Relaxed point defects in Ag2CdGeTe2Se2 (C2)

Each is one defect in a periodic cell, named by the atoms that it adds and removes. Nearby atoms may have rearranged, and its site needn't be the most stable one. Unless it was free, the lattice is the bulk crystal's, which may come from another functional.

Ag in place of one Te atom (Ag13Cd6Ge6Se12Te11, charge +1), relaxed in r2SCAN+rVV10:
48
Lattice="-4.2212 9.1504 -5.5147 4.2212 9.1504 5.5147 5.1844 0 -10.9581" pbc="T T T"
Se 1.453 10.717 -14.409
Ag 2.562 5.994 -12.631
Ag 2.549 11.974 -12.477
Te 0.545 7.769 -11.872
Cd 5.107 3.224 -10.997
Cd 5.169 15.318 -10.971
Cd 5.108 9.188 -10.931
Te 3.006 4.863 -10.127
Te 2.918 10.856 -10.073
Ag 1.03 8.877 -9.423
Se 5.835 13.63 -8.989
Se 5.762 7.494 -8.921
Se -0.973 10.546 -8.941
Ge 3.831 0.193 -8.202
Ge 3.936 12.409 -8.218
Ge 3.959 6.143 -8.037
Se 2.054 7.521 -7.492
Se 1.996 13.6 -7.471
Ag 6.719 9.076 -7.159
Ag -0.103 6.059 -7.061
Ag -0.092 12.019 -7.005
Te -2.083 7.839 -6.323
Te 4.78 10.869 -6.308
Ag 4.88 4.752 -6.12
Cd 2.583 9.264 -5.541
Cd 2.651 3.045 -5.422
Cd 2.592 15.318 -5.439
Te 0.514 4.741 -4.721
Te 7.232 7.877 -4.724
Te 0.403 10.82 -4.62
Ag -1.688 9.129 -3.926
Ag 5.316 12.157 -3.945
Ag 5.41 6.135 -3.661
Se 3.231 7.504 -3.571
Se 3.174 13.65 -3.41
Ge 1.321 6.28 -2.763
Ge 1.265 0.207 -2.741
Ge 1.264 12.381 -2.724
Se -0.575 7.576 -2.109
Se 6.187 10.656 -1.995
Se -0.679 13.655 -2.035
Ag 4.155 8.963 -1.625
Te 2.189 4.738 -0.853
Te 2.137 10.76 -0.864
Te 4.635 7.823 0.838
Ag 2.753 12.058 1.447
Ag 2.683 5.995 1.532
Se 3.612 10.656 3.466

Ag in place of one Te atom (Ag13Cd6Ge6Se12Te11, charge -1), loosely relaxed in r2SCAN+rVV10:
48
Lattice="-4.2212 9.1504 -5.5147 4.2212 9.1504 5.5147 5.1844 0 -10.9581" pbc="T T T"
Se 1.626 11.139 -14.217
Ag 2.451 6.083 -12.624
Ag 2.464 12.37 -12.155
Te 0.548 7.942 -11.937
Cd 5.158 3.216 -10.975
Te 2.996 4.841 -10.228
Te 2.875 10.858 -10.005
Ag 1.032 8.794 -9.402
Se 5.616 7.692 -9.256
Se 5.881 13.507 -8.906
Se -1.016 10.483 -8.849
Ge 3.902 0.405 -8.43
Ge 4.047 6.118 -8.176
Ge 3.941 12.338 -8.138
Se 2.089 7.438 -7.502
Se 2.042 13.595 -7.395
Ag 6.723 8.733 -7.167
Ag -0.137 6.12 -7.136
Ag -0.141 12.095 -6.985
Ag 5.998 5.847 -6.593
Te 4.898 10.749 -6.301
Te -2.061 7.86 -6.152
Cd 2.711 9.127 -5.562
Cd 2.691 15.452 -5.527
Cd 2.012 2.73 -5.191
Te 7.241 7.462 -4.783
Te 0.36 4.868 -4.67
Te 0.557 10.761 -4.684
Ag 5.331 12.146 -3.972
Ag 5.29 5.719 -3.906
Ag -1.751 9.394 -3.844
Se 3.318 7.421 -3.514
Se 3.267 13.721 -3.516
Ge 1.39 12.408 -2.848
Ge 1.318 6.343 -2.734
Ge 1.261 0.106 -2.632
Se -0.619 7.633 -2.165
Se -0.548 13.642 -2.087
Se 6.118 10.716 -1.972
Ag 4.234 8.899 -1.554
Te 2.215 10.821 -0.941
Te 2.184 4.83 -0.805
Cd -0.139 9.438 -0.219
Cd 0.122 15.147 0.024
Te 4.635 7.742 0.928
Ag 2.828 11.94 1.5
Ag 2.458 6.067 1.735
Se 3.593 10.541 3.559

Ag in place of one Te atom (Ag13Cd6Ge6Se12Te11, charge -3), loosely relaxed in r2SCAN+rVV10:
48
Lattice="-4.2212 9.1504 -5.5147 4.2212 9.1504 5.5147 5.1844 0 -10.9581" pbc="T T T"
Se 1.636 11.1 -14.071
Ag 2.48 6.141 -12.593
Te 0.538 7.965 -11.878
Ag 1.393 12.47 -11.856
Cd 5.172 3.136 -10.866
Cd 5.066 15.111 -10.949
Te 2.998 4.809 -10.223
Te 3.045 10.926 -10.166
Ag 1.103 9.08 -9.399
Se 5.743 7.742 -9.206
Se -1.072 10.56 -8.86
Se 5.874 13.553 -8.879
Ge 3.836 0.396 -8.395
Ge 4.048 6.181 -8.177
Ge 3.936 12.327 -8.141
Se 1.994 7.46 -7.558
Se 2.071 13.72 -7.6
Ag -0.027 12.185 -7.068
Ag 6.76 8.777 -6.985
Ag -0.182 6.057 -6.882
Ag 6.261 5.905 -6.825
Te 4.842 10.763 -6.225
Te -2.215 7.781 -6.096
Cd 2.694 9.026 -5.536
Cd 2.72 15.379 -5.548
Cd 3.031 3.319 -5.425
Te 0.595 10.803 -4.746
Te 0.53 4.616 -4.645
Te 6.979 7.357 -4.623
Ag 4.872 5.206 -4.503
Ag -1.701 9.444 -3.911
Ag 5.328 12.101 -3.84
Se 3.36 7.312 -3.518
Se 3.253 13.757 -3.44
Ge 1.314 6.253 -2.788
Ge 1.34 12.437 -2.825
Ge 1.306 0.118 -2.637
Se -0.573 7.631 -2.229
Se -0.743 13.435 -2.016
Se 6.177 10.762 -1.803
Ag 4.277 8.926 -1.67
Te 2.299 10.845 -0.969
Te 2.149 4.79 -0.778
Cd 0.016 9.373 -0.246
Te 4.686 7.765 0.879
Ag 2.741 11.923 1.541
Ag 2.647 6.051 1.72
Se 3.594 10.52 3.592

Ag in place of one Te atom (Ag13Cd6Ge6Se12Te11, charge -2, atomic moments summing to 0.6 μB), loosely relaxed in r2SCAN+rVV10:
48
Lattice="-4.2212 9.1504 -5.5147 4.2212 9.1504 5.5147 5.1844 0 -10.9581" pbc="T T T"
Se 1.561 11.044 -14.096
Ag 2.501 6.097 -12.665
Te 0.534 7.881 -11.889
Ag 1.516 12.501 -11.86
Cd 5.104 15.171 -10.971
Cd 5.146 3.158 -10.894
Te 2.97 4.832 -10.252
Te 3.032 10.862 -10.148
Ag 1.026 9.037 -9.447
Se 5.717 7.691 -9.161
Se -1.052 10.584 -8.854
Se 5.864 13.54 -8.938
Ge 3.832 0.362 -8.295
Ge 3.968 6.159 -8.159
Ge 3.942 12.317 -8.172
Se 1.96 7.493 -7.579
Se 2.085 13.708 -7.613
Ag 6.72 8.832 -6.996
Ag 0.007 12.178 -7.035
Ag -0.165 6.032 -6.901
Ag 6.206 5.983 -6.802
Te 4.813 10.786 -6.229
Te -2.169 7.806 -6.139
Cd 2.672 9.037 -5.542
Cd 2.66 15.342 -5.519
Cd 3.11 3.324 -5.418
Te 0.603 4.621 -4.67
Te 0.563 10.8 -4.71
Te 7.057 7.489 -4.598
Ag 4.953 5.246 -4.467
Ag -1.73 9.422 -3.913
Ag 5.338 12.116 -3.848
Se 3.379 7.339 -3.52
Se 3.218 13.723 -3.421
Ge 1.347 6.256 -2.787
Ge 1.313 12.412 -2.789
Ge 1.303 0.144 -2.658
Se -0.559 7.609 -2.243
Se -0.751 13.456 -1.992
Se 6.21 10.773 -1.806
Ag 4.276 8.937 -1.637
Te 2.281 10.823 -0.939
Te 2.165 4.776 -0.78
Cd 0.007 9.316 -0.224
Te 4.66 7.767 0.891
Ag 2.788 11.961 1.525
Ag 2.617 6.015 1.716
Se 3.597 10.538 3.576

Ag in place of one Cd atom (Ag13Cd5Ge6Se12Te12, charge -1), relaxed in r2SCAN+rVV10:
48
Lattice="-4.2212 9.1504 -5.5147 4.2212 9.1504 5.5147 5.1844 0 -10.9581" pbc="T T T"
Se 1.551 10.638 -14.494
Ag 2.562 5.9 -12.499
Ag 2.544 11.99 -12.53
Te 0.578 7.77 -11.857
Te 3.032 4.733 -10.096
Te 2.99 10.847 -10.089
Ag 1.006 8.96 -9.438
Se -1.026 10.613 -8.999
Se 5.814 13.664 -8.963
Se 5.784 7.579 -8.936
Ge 3.924 0.237 -8.21
Ge 3.865 6.32 -8.24
Ge 3.904 12.431 -8.217
Se 1.975 7.576 -7.471
Se 1.987 13.659 -7.487
Ag -0.059 5.913 -7.035
Ag 6.81 8.987 -7.007
Ag -0.07 12.034 -7.043
Te 4.789 4.747 -6.358
Te -2.019 7.811 -6.387
Te 4.801 10.851 -6.337
Cd 2.593 3.187 -5.481
Cd 2.591 9.295 -5.481
Cd 2.591 15.373 -5.479
Te 0.398 4.748 -4.606
Te 7.215 7.803 -4.567
Te 0.383 10.848 -4.617
Ag 5.24 5.915 -3.931
Ag -1.624 8.981 -3.934
Ag 5.288 12.048 -3.917
Se 3.212 7.579 -3.488
Se 3.207 13.654 -3.481
Ge 1.264 0.238 -2.749
Ge 1.327 6.316 -2.719
Ge 1.288 12.432 -2.745
Se -0.593 7.568 -2.015
Se 6.213 10.611 -1.961
Se -0.619 13.675 -2.005
Ag 4.186 8.955 -1.515
Te 2.177 4.728 -0.872
Te 2.198 10.845 -0.874
Ag 0.014 3.215 0
Cd 0.002 9.267 -0.001
Cd 0.007 15.395 -0.001
Te 4.607 7.767 0.903
Ag 2.606 5.902 1.531
Ag 2.66 11.978 1.567
Se 3.639 10.638 3.542

Cd in place of one Se atom (Ag12Cd7Ge6Se11Te12, charge +2), relaxed in r2SCAN+rVV10:
48
Lattice="-4.2212 9.1504 -5.5147 4.2212 9.1504 5.5147 5.1844 0 -10.9581" pbc="T T T"
Cd 1.823 10.822 -14.468
Ag 2.512 5.933 -12.562
Ag 2.854 12.275 -12.264
Te 0.554 7.774 -11.895
Cd 5.153 9.246 -10.928
Cd 5.109 15.305 -10.892
Te 2.93 4.719 -10.135
Te 2.933 10.772 -10.038
Ag 0.989 8.846 -9.449
Se 5.792 13.596 -8.954
Se 5.773 7.56 -8.923
Se -1.002 10.547 -8.946
Ge 3.875 6.282 -8.259
Ge 3.823 0.179 -8.249
Ge 3.891 12.388 -8.189
Se 1.984 7.51 -7.471
Se 2.031 13.741 -7.51
Ag -0.001 12.149 -7.208
Ag -0.186 6.083 -6.91
Ag 6.646 8.909 -6.891
Te 4.744 4.554 -6.476
Te 4.792 10.865 -6.272
Te -2.16 7.884 -6.175
Cd 2.622 9.222 -5.488
Cd 2.536 3.055 -5.442
Cd 2.604 15.362 -5.407
Te 0.478 11.007 -4.735
Te 0.4 4.708 -4.623
Te 7.119 7.684 -4.534
Ag 5.149 5.708 -4.054
Ag -1.184 9.067 -3.942
Ag 5.204 12.029 -3.821
Se 3.243 7.489 -3.504
Se 3.248 13.733 -3.375
Ge 1.309 6.285 -2.771
Ge 1.285 0.226 -2.68
Ge 1.36 12.438 -2.717
Se -0.507 13.817 -2.155
Se -0.596 7.528 -1.991
Se 6.141 10.536 -1.954
Ag 4.041 8.983 -1.577
Te 2.225 4.748 -0.868
Te 2.149 10.843 -0.818
Cd -0.128 3.386 -0.352
Te 4.665 7.879 0.867
Ag 2.665 6.092 1.445
Ag 2.69 12.01 1.62
Se 3.532 10.523 3.565

Cd in place of one Se atom (Ag12Cd7Ge6Se11Te12, charge +1, atomic moments summing to 0.6 μB), relaxed in r2SCAN+rVV10:
48
Lattice="-4.2212 9.1504 -5.5147 4.2212 9.1504 5.5147 5.1844 0 -10.9581" pbc="T T T"
Cd 1.841 10.902 -14.477
Ag 2.488 5.908 -12.549
Ag 2.876 12.277 -12.257
Te 0.543 7.772 -11.884
Cd 5.114 9.243 -10.943
Cd 5.101 15.356 -10.876
Te 2.961 4.687 -10.138
Te 2.911 10.774 -10.028
Ag 0.963 8.821 -9.428
Se -1.013 10.558 -8.957
Se 5.804 13.6 -8.979
Se 5.751 7.553 -8.934
Ge 3.854 0.25 -8.256
Ge 3.872 6.253 -8.254
Ge 3.898 12.401 -8.203
Se 1.993 7.501 -7.457
Se 2.042 13.739 -7.51
Ag -0.009 12.149 -7.21
Ag -0.2 6.09 -6.91
Ag 6.652 8.872 -6.898
Te 4.732 4.533 -6.464
Te 4.84 10.882 -6.3
Te -2.154 7.912 -6.18
Cd 2.507 3.033 -5.484
Cd 2.672 9.247 -5.506
Cd 2.622 15.363 -5.405
Te 0.534 11.007 -4.743
Te 0.396 4.711 -4.629
Te 7.109 7.696 -4.514
Ag 5.146 5.71 -4.056
Ag -1.187 9.114 -3.945
Ag 5.205 12.023 -3.826
Se 3.23 7.499 -3.53
Se 3.255 13.723 -3.365
Ge 1.296 6.313 -2.79
Ge 1.275 0.233 -2.691
Ge 1.364 12.436 -2.709
Se -0.483 13.834 -2.127
Se -0.63 7.53 -2.012
Se 6.083 10.51 -1.945
Ag 4.018 8.927 -1.548
Te 2.235 4.785 -0.908
Te 2.128 10.819 -0.814
Cd -0.041 3.338 -0.272
Te 4.655 7.838 0.9
Ag 2.628 6.051 1.459
Ag 2.702 11.993 1.609
Se 3.534 10.531 3.57

Cd in place of one Te atom (Ag12Cd7Ge6Se12Te11, charge +2), relaxed in r2SCAN+rVV10:
48
Lattice="-4.2212 9.1504 -5.5147 4.2212 9.1504 5.5147 5.1844 0 -10.9581" pbc="T T T"
Se 1.439 10.736 -14.383
Ag 2.5 6.086 -12.773
Ag 2.531 12.009 -12.459
Te 0.513 7.785 -11.857
Cd 5.119 3.211 -11
Cd 5.154 9.198 -10.95
Cd 5.176 15.281 -10.933
Te 3.009 4.929 -10.247
Te 2.961 10.832 -10.08
Ag 0.999 8.96 -9.461
Se 5.831 7.504 -8.956
Se 5.859 13.552 -9.001
Se -1.016 10.521 -8.85
Ge 3.814 0.192 -8.207
Ge 3.92 6.263 -8.213
Ge 3.946 12.379 -8.192
Se 2.06 7.612 -7.541
Se 2.019 13.59 -7.457
Ag -0.063 6.118 -7.112
Ag 6.702 9.066 -7.145
Ag -0.061 12.033 -6.97
Te -2.087 7.803 -6.274
Te 4.787 10.853 -6.278
Cd 4.745 4.724 -6.056
Cd 2.589 9.273 -5.493
Cd 2.589 15.297 -5.41
Cd 2.487 2.899 -5.326
Te 0.49 4.785 -4.757
Te 7.242 7.857 -4.726
Te 0.402 10.81 -4.595
Ag 5.378 12.222 -3.974
Ag -1.705 9.152 -3.899
Ag 5.436 6.126 -3.648
Se 3.237 7.472 -3.574
Se 3.195 13.641 -3.396
Ge 1.321 6.263 -2.754
Ge 1.236 0.147 -2.686
Ge 1.285 12.369 -2.706
Se -0.566 7.58 -2.102
Se 6.166 10.673 -2.029
Se -0.668 13.64 -2.017
Ag 4.169 8.956 -1.655
Te 2.193 4.723 -0.852
Te 2.174 10.748 -0.859
Te 4.636 7.824 0.826
Ag 2.829 12.03 1.444
Ag 2.74 5.96 1.535
Se 3.602 10.634 3.486

Cd in place of one Te atom (Ag12Cd7Ge6Se12Te11, charge -2), loosely relaxed in r2SCAN+rVV10:
48
Lattice="-4.2212 9.1504 -5.5147 4.2212 9.1504 5.5147 5.1844 0 -10.9581" pbc="T T T"
Se 1.471 11.05 -14.27
Ag 2.366 6.102 -12.671
Ag 2.919 11.976 -12.409
Te 0.618 8.091 -11.944
Cd 5.029 9.358 -11.129
Cd 5.133 3.195 -11.012
Cd 5.104 15.235 -10.959
Te 2.996 4.873 -10.285
Te 2.884 10.86 -9.977
Ag 0.88 8.869 -9.318
Se 5.784 7.731 -9.198
Se 5.893 13.555 -8.986
Se -1.05 10.595 -8.799
Ge 4.141 6.187 -8.305
Ge 3.982 12.392 -8.14
Se 2.135 7.439 -7.548
Se 2.204 13.798 -7.398
Ag 6.745 8.78 -6.989
Ag 0.076 12.237 -7.031
Ag -0.137 6.138 -6.938
Cd 5.207 4.923 -6.201
Te 4.916 10.814 -6.248
Te -2.16 7.849 -6.14
Cd 2.759 9.099 -5.579
Cd 2.881 15.538 -5.409
Cd 3.03 3.328 -5.338
Te 6.762 7 -4.966
Te 0.518 4.728 -4.671
Te 0.599 10.802 -4.744
Ag -1.725 9.483 -3.906
Ag 5.389 12.106 -3.852
Ag 4.435 5.073 -3.62
Se 3.284 7.508 -3.418
Se 3.317 13.751 -3.423
Ge 7.895 9.48 -2.974
Ge 1.414 12.427 -2.864
Ge 1.238 6.389 -2.8
Ge 1.289 0.157 -2.654
Se -0.689 7.669 -2.204
Se -0.508 13.707 -2.22
Se 6.246 10.88 -1.763
Ag 4.248 9.165 -1.583
Te 2.134 4.798 -0.91
Te 2.133 10.874 -0.896
Te 4.758 7.831 0.833
Ag 2.657 6.12 1.451
Ag 2.839 11.985 1.543
Se 3.56 10.505 3.553

Cd in place of one Te atom (Ag12Cd7Ge6Se12Te11, charge +1, atomic moments summing to 0.6 μB), relaxed in r2SCAN+rVV10:
48
Lattice="-4.2212 9.1504 -5.5147 4.2212 9.1504 5.5147 5.1844 0 -10.9581" pbc="T T T"
Se 1.445 10.748 -14.388
Ag 2.537 6.025 -12.726
Ag 2.545 12.007 -12.446
Te 0.544 7.773 -11.888
Cd 5.096 3.232 -10.994
Cd 5.154 9.213 -10.967
Cd 5.161 15.286 -10.938
Te 2.994 4.917 -10.203
Te 2.968 10.815 -10.068
Ag 0.971 8.946 -9.479
Se 5.828 7.542 -9
Se 5.849 13.565 -9.004
Se -1.023 10.526 -8.851
Ge 3.821 0.205 -8.204
Ge 3.969 6.25 -8.156
Ge 3.942 12.378 -8.202
Se 2.037 7.588 -7.561
Se 2.029 13.594 -7.434
Ag 6.685 9.066 -7.15
Ag -0.086 6.097 -7.098
Ag -0.06 12.037 -6.981
Te -2.1 7.804 -6.273
Te 4.774 10.854 -6.279
Cd 4.752 4.697 -6.015
Cd 2.571 9.244 -5.544
Cd 2.615 15.323 -5.41
Cd 2.563 2.957 -5.329
Te 0.483 4.771 -4.745
Te 7.228 7.862 -4.724
Te 0.411 10.817 -4.603
Ag 5.372 12.183 -3.958
Ag -1.7 9.156 -3.908
Ag 5.438 6.106 -3.655
Se 3.24 7.485 -3.578
Se 3.197 13.642 -3.405
Ge 1.32 6.275 -2.772
Ge 1.242 0.16 -2.686
Ge 1.28 12.384 -2.715
Se -0.567 7.583 -2.115
Se 6.17 10.664 -1.996
Se -0.675 13.659 -2.034
Ag 4.164 8.949 -1.641
Te 2.181 4.724 -0.869
Te 2.173 10.767 -0.873
Te 4.65 7.822 0.839
Ag 2.713 5.968 1.512
Ag 2.813 12.019 1.453
Se 3.599 10.634 3.496

Cd in place of one Te atom (Ag12Cd7Ge6Se12Te11, charge -1, atomic moments summing to 0.6 μB), loosely relaxed in r2SCAN+rVV10:
48
Lattice="-4.2212 9.1504 -5.5147 4.2212 9.1504 5.5147 5.1844 0 -10.9581" pbc="T T T"
Se 1.449 10.984 -14.337
Ag 2.379 6.11 -12.72
Ag 2.804 12.014 -12.45
Te 0.603 8.026 -11.924
Cd 5.105 3.192 -11.057
Cd 5.063 9.337 -11.093
Cd 5.08 15.241 -10.953
Te 2.99 4.895 -10.313
Te 2.912 10.875 -10.017
Ag 0.926 8.919 -9.346
Se 5.793 7.698 -9.167
Se 5.901 13.545 -9.008
Se -1.043 10.583 -8.807
Ge 4.097 6.196 -8.301
Ge 4.01 12.366 -8.154
Se 2.108 7.454 -7.566
Se 2.233 13.754 -7.394
Ag 0.089 12.239 -7.066
Ag -0.156 6.141 -6.96
Ag 6.728 8.729 -6.95
Te 4.906 10.785 -6.263
Cd 5.218 5.025 -6.17
Te -2.172 7.836 -6.153
Cd 2.725 9.105 -5.582
Cd 2.842 15.473 -5.379
Cd 3.011 3.315 -5.292
Te 6.81 7.137 -4.766
Te 0.581 10.825 -4.752
Te 0.538 4.758 -4.684
Ag -1.696 9.46 -3.922
Ag 5.421 12.114 -3.896
Ag 4.473 5.123 -3.593
Se 3.285 7.521 -3.424
Se 3.305 13.707 -3.402
Ge 7.929 9.444 -2.891
Ge 1.248 6.398 -2.785
Ge 1.382 12.413 -2.839
Ge 1.274 0.157 -2.653
Se -0.674 7.676 -2.19
Se -0.56 13.712 -2.21
Se 6.288 10.888 -1.798
Ag 4.27 9.175 -1.584
Te 2.138 4.783 -0.913
Te 2.148 10.865 -0.891
Te 4.758 7.841 0.824
Ag 2.677 6.12 1.425
Ag 2.871 12.004 1.524
Se 3.533 10.489 3.532

Cd in place of one Ag atom (Ag11Cd7Ge6Se12Te12, charge +1), loosely relaxed in r2SCAN+rVV10:
48
Lattice="-4.2212 9.1504 -5.5147 4.2212 9.1504 5.5147 5.1844 0 -10.9581" pbc="T T T"
Se 1.56 10.663 -14.452
Ag 2.515 5.906 -12.517
Ag 2.575 12.025 -12.476
Te 0.579 7.793 -11.851
Cd 5.183 9.322 -10.918
Cd 5.144 15.351 -10.931
Te 2.98 4.738 -10.094
Te 2.968 10.843 -10.066
Ag 1.014 8.949 -9.417
Se 5.79 7.557 -8.977
Se -1.017 10.605 -9.003
Se 5.801 13.648 -8.96
Ge 3.878 0.199 -8.211
Ge 3.887 6.325 -8.228
Ge 3.885 12.434 -8.21
Se 1.971 7.54 -7.477
Se 1.988 13.681 -7.472
Ag -0.071 12.059 -7.103
Ag -0.032 5.859 -7.026
Ag 6.741 8.943 -7.014
Te 4.802 4.747 -6.36
Te -2.037 7.752 -6.399
Te 4.809 10.854 -6.349
Cd 2.609 3.191 -5.485
Cd 2.644 9.248 -5.512
Cd 2.588 15.386 -5.468
Te 0.466 10.906 -4.672
Te 0.383 4.718 -4.595
Te 7.192 7.793 -4.579
Cd -1.55 9.067 -3.968
Ag 5.229 5.893 -3.928
Ag 5.237 12.005 -3.916
Se 3.218 7.576 -3.479
Se 3.196 13.648 -3.475
Ge 1.315 6.333 -2.776
Ge 1.285 0.255 -2.747
Ge 1.305 12.431 -2.689
Se -0.62 7.576 -1.998
Se 6.221 10.617 -1.967
Se -0.61 13.669 -2.009
Ag 4.213 8.948 -1.515
Te 2.2 4.779 -0.879
Te 2.218 10.818 -0.863
Cd -0.004 3.22 -0.046
Te 4.61 7.794 0.923
Ag 2.637 5.911 1.554
Ag 2.632 11.981 1.571
Se 3.598 10.601 3.539

Cd in place of one Ge atom (Ag12Cd7Ge5Se12Te12, charge -2), loosely relaxed in r2SCAN+rVV10:
48
Lattice="-4.2212 9.1504 -5.5147 4.2212 9.1504 5.5147 5.1844 0 -10.9581" pbc="T T T"
Se 1.843 10.72 -14.515
Ag 2.489 5.895 -12.463
Ag 2.603 12.061 -12.484
Te 0.59 7.74 -11.728
Cd 5.03 9.288 -10.974
Cd 5.158 15.42 -10.968
Te 3.073 4.654 -10.103
Te 2.899 10.881 -10.045
Ag 1.007 8.92 -9.345
Se 5.737 7.545 -9.02
Se -1.033 10.638 -9.007
Se 5.804 13.686 -8.975
Cd 3.888 0.367 -8.212
Ge 3.89 6.253 -8.218
Ge 3.89 12.465 -8.218
Se 1.977 13.689 -7.465
Se 2.044 7.544 -7.414
Ag -0.022 5.919 -7.057
Ag 6.773 8.92 -7.087
Ag -0.038 12.003 -7.043
Te -2.006 7.787 -6.419
Te 4.88 10.88 -6.391
Te 4.71 4.647 -6.34
Cd 2.436 3.155 -5.528
Cd 2.748 9.288 -5.461
Cd 2.624 15.415 -5.465
Te 7.194 7.743 -4.703
Te 0.508 10.808 -4.651
Te 0.338 4.798 -4.588
Ag 5.294 5.891 -3.985
Ag -1.503 8.946 -4.011
Ag 5.196 12.063 -3.954
Se 3.245 7.545 -3.468
Se 3.17 13.679 -3.464
Ge 1.297 0.246 -2.74
Ge 1.298 6.363 -2.742
Ge 1.301 12.401 -2.737
Se -0.646 7.549 -2.014
Se -0.567 13.685 -2.017
Se 5.933 10.721 -1.916
Ag 4.097 8.94 -1.469
Te 2.256 4.796 -0.896
Te 2.089 10.803 -0.826
Cd 0.16 3.152 0.051
Te 4.603 7.784 0.94
Ag 2.613 5.917 1.573
Ag 2.637 12.001 1.563
Se 3.628 10.637 3.529

Cd in place of one Ge atom (Ag12Cd7Ge5Se12Te12, charge -1, atomic moments summing to 0.7 μB), loosely relaxed in r2SCAN+rVV10:
48
Lattice="-4.2212 9.1504 -5.5147 4.2212 9.1504 5.5147 5.1844 0 -10.9581" pbc="T T T"
Se 1.818 10.702 -14.499
Ag 2.592 12.09 -12.507
Ag 2.515 5.921 -12.437
Te 0.596 7.722 -11.678
Cd 5.051 9.247 -10.971
Te 3.07 4.65 -10.094
Te 2.925 10.878 -10.077
Ag 1.026 8.961 -9.319
Se 5.752 7.522 -9.015
Se -1.03 10.618 -8.985
Se 5.788 13.718 -8.932
Cd 3.89 0.291 -8.215
Ge 3.892 6.258 -8.219
Ge 3.89 12.439 -8.219
Se 1.993 13.719 -7.506
Se 2.032 7.522 -7.422
Ag 6.755 8.96 -7.115
Ag -0.012 12.06 -7.084
Ag -0.057 5.946 -7.035
Te -2.018 7.796 -6.379
Te 4.854 10.877 -6.362
Te 4.713 4.651 -6.345
Cd 2.444 3.116 -5.511
Cd 2.73 9.247 -5.465
Cd 2.615 15.38 -5.451
Te 7.187 7.723 -4.755
Te 0.519 10.829 -4.689
Te 0.354 4.778 -4.596
Ag 5.268 5.921 -4.003
Ag -1.464 9.008 -3.994
Ag 5.192 12.09 -3.934
Se 3.234 7.544 -3.444
Se 3.164 13.679 -3.441
Ge 1.3 0.211 -2.738
Ge 1.298 6.33 -2.74
Ge 1.298 12.384 -2.74
Se -0.636 7.545 -2.035
Se -0.566 13.681 -2.038
Se 5.962 10.705 -1.938
Ag 4.06 9.008 -1.487
Te 2.24 4.777 -0.883
Te 2.077 10.83 -0.79
Cd 0.152 3.113 0.034
Cd -0.019 15.381 -0.026
Te 4.616 7.799 0.9
Ag 2.656 5.947 1.554
Ag 2.609 12.058 1.606
Se 3.627 10.616 3.507

Ge in place of one Se atom (Ag12Cd6Ge7Se11Te12, charge -2), relaxed in r2SCAN+rVV10:
48
Lattice="-4.2212 9.1504 -5.5147 4.2212 9.1504 5.5147 5.1844 0 -10.9581" pbc="T T T"
Ge 1.908 10.481 -14.329
Ag 2.235 12.377 -12.785
Ag 2.417 5.999 -12.536
Te 0.371 7.706 -11.801
Cd 5.109 9.273 -11.013
Cd 5.355 3.104 -10.531
Te 2.98 11.048 -10.447
Te 3.051 4.794 -10.134
Ag 1.223 9.12 -9.608
Se -1.006 10.591 -9.049
Se 5.759 7.639 -8.938
Se 5.786 13.629 -8.928
Ge 3.848 12.329 -8.264
Ge 4.026 0.339 -8.182
Ge 3.839 6.389 -8.228
Se 1.94 7.677 -7.561
Se 1.913 13.545 -7.453
Ag 0.056 5.841 -7.181
Ag 6.83 9.074 -7.023
Ag -0.104 11.867 -6.994
Te -1.909 7.74 -6.491
Te 4.783 10.837 -6.291
Te 4.638 4.948 -6.2
Cd 2.525 3.136 -5.534
Cd 2.587 9.29 -5.462
Cd 2.438 15.294 -5.47
Te 0.364 4.767 -4.658
Te 7.318 7.861 -4.589
Te 0.34 10.74 -4.547
Ag -1.676 8.705 -3.974
Ag 5.404 12.045 -3.877
Ag 5.448 6.063 -3.753
Se 3.215 7.554 -3.497
Se 3.185 13.564 -3.532
Ge 1.298 0.237 -2.741
Ge 1.341 6.265 -2.736
Ge 1.255 12.398 -2.737
Se -0.572 7.477 -2.003
Se -0.573 13.738 -1.977
Se 6.146 10.531 -1.931
Ag 4.07 8.937 -1.502
Te 2.219 4.694 -0.863
Te 2.158 10.857 -0.823
Cd 0.095 15.415 0.056
Te 4.531 7.801 0.936
Ag 2.548 5.898 1.569
Ag 2.671 11.991 1.631
Se 3.72 10.691 3.608

Ge in place of one Se atom (Ag12Cd6Ge7Se11Te12, charge -1, atomic moments summing to 0.6 μB), loosely relaxed in r2SCAN+rVV10:
48
Lattice="-4.2212 9.1504 -5.5147 4.2212 9.1504 5.5147 5.1844 0 -10.9581" pbc="T T T"
Ge 1.699 10.767 -14.458
Ag 2.4 6.023 -12.595
Ag 2.725 11.979 -12.527
Te 0.462 7.818 -11.821
Cd 5.155 3.07 -10.914
Cd 5.166 9.226 -10.946
Cd 5.194 15.43 -10.921
Te 2.98 4.822 -10.183
Te 2.995 10.837 -10.073
Ag 1.067 8.922 -9.395
Se -1.029 10.576 -9.028
Se 5.81 13.633 -8.984
Se 5.762 7.573 -8.878
Ge 3.976 0.35 -8.236
Ge 3.861 6.273 -8.216
Ge 3.912 12.397 -8.193
Se 1.992 13.648 -7.501
Se 1.965 7.51 -7.423
Ag -0.074 12.029 -7.105
Ag -0.309 6.094 -6.959
Ag 6.803 8.979 -6.934
Te 4.8 4.61 -6.415
Te 4.843 10.876 -6.28
Te -2.077 8.04 -6.183
Cd 2.55 3.101 -5.542
Cd 2.667 9.253 -5.488
Cd 2.552 15.349 -5.475
Te 0.415 4.745 -4.675
Te 0.488 10.877 -4.676
Te 7.217 7.793 -4.522
Ag 5.285 5.841 -4.021
Ag 5.314 12.118 -3.863
Ag -1.516 9.216 -3.656
Se 3.249 7.499 -3.516
Se 3.226 13.71 -3.419
Ge 1.265 0.231 -2.753
Ge 1.329 6.282 -2.769
Ge 1.326 12.434 -2.751
Se -0.582 7.498 -1.992
Se 6.129 10.551 -1.98
Se -0.539 13.733 -2.011
Ag 4.187 8.843 -1.519
Te 2.16 4.704 -0.891
Te 2.178 10.758 -0.939
Te 4.568 7.74 0.946
Ag 2.652 12.015 1.408
Ag 2.523 5.877 1.534
Se 3.572 10.647 3.401
